Relaxed surfaces of CdBeSe2 (I-42d)

Miller indices refer to the conventional cell with roughly a = 5.7 Å, c = 10.8 Å. A slab's termination, or an adsorbate's site, needn't be the most stable one. Unless it was free, the lattice is the bulk crystal's, which may come from another functional.

A (102) slab (12 Be, 12 Cd and 24 Se atoms), relaxed in r2SCAN:
48
Lattice="5.7302 0 0 0 15.7493 0 0 0 24.6679" pbc="T T F"
Se 4.418 2.297 7.052
Se 4.656 5.892 7.251
Se 3.944 13.741 7.288
Se 4.181 9.459 7.527
Cd 5.422 0.041 7.813
Be 5.438 3.992 7.9
Cd 5.406 11.701 7.872
Be 5.436 7.772 7.979
Cd 2.98 1.887 9.233
Cd 2.945 5.827 9.238
Se 1.445 7.985 9.244
Be 2.91 9.707 9.333
Be 2.974 13.652 9.278
Se 1.824 11.687 9.358
Se 1.204 3.845 9.457
Se 1.563 15.41 9.593
Se 4.393 13.778 11.077
Se 4.708 1.73 11.293
Se 4.018 9.621 11.346
Be 0.097 15.513 11.346
Be 0.065 3.71 11.406
Cd 0.108 11.557 11.401
Se 4.323 5.415 11.518
Cd 0.033 7.625 11.472
Se 1.458 3.847 13.15
Cd 2.898 1.637 13.196
Be 2.93 5.552 13.262
Be 2.962 9.499 13.322
Cd 2.973 13.454 13.267
Se 1.153 15.391 13.322
Se 1.843 7.532 13.374
Se 1.528 11.234 13.591
Se 4.428 9.601 15.075
Se 4.069 5.418 15.211
Se 4.689 13.325 15.309
Be 0.044 15.304 15.335
Se 4.31 1.277 15.424
Cd 0.08 3.436 15.43
Cd 0.115 7.375 15.435
Be 0.109 11.36 15.389
Be 2.571 1.49 16.689
Be 2.573 5.27 16.768
Cd 2.541 13.311 16.796
Cd 2.557 9.221 16.855
Se 1.315 15.552 17.14
Se 1.791 3.37 17.417
Se 1.079 11.27 17.38
Se 1.553 6.965 17.616

A (110) slab (6 Be, 6 Cd and 12 Se atoms), relaxed in r2SCAN:
24
Lattice="6.7522 0 0 -1.8893 6.4825 0 0 0 24.9858" pbc="T T F"
Se 2.751 5.832 7.058
Se -0.106 2.25 7.518
Cd 2.184 3.426 7.822
Be 6.456 0.115 7.907
Se -0.872 5.458 9.208
Cd 1.588 6.458 9.345
Be -0.887 3.183 9.385
Se 3.731 2.566 9.75
Se 0.348 2.592 11.221
Be 2.504 3.208 11.527
Cd -1.808 6.452 11.507
Se 2.486 5.462 11.665
Se 3.43 2.221 13.321
Cd -0.863 3.211 13.478
Be 1.559 6.449 13.459
Se -0.596 5.834 13.765
Se 2.786 5.807 15.236
Cd 2.533 3.217 15.64
Be -1.832 6.424 15.6
Se 0.073 2.217 15.778
Be 5.511 3.356 17.079
Cd 3.128 0.185 17.164
Se -1.051 5.491 17.468
Se 3.696 2.591 17.927
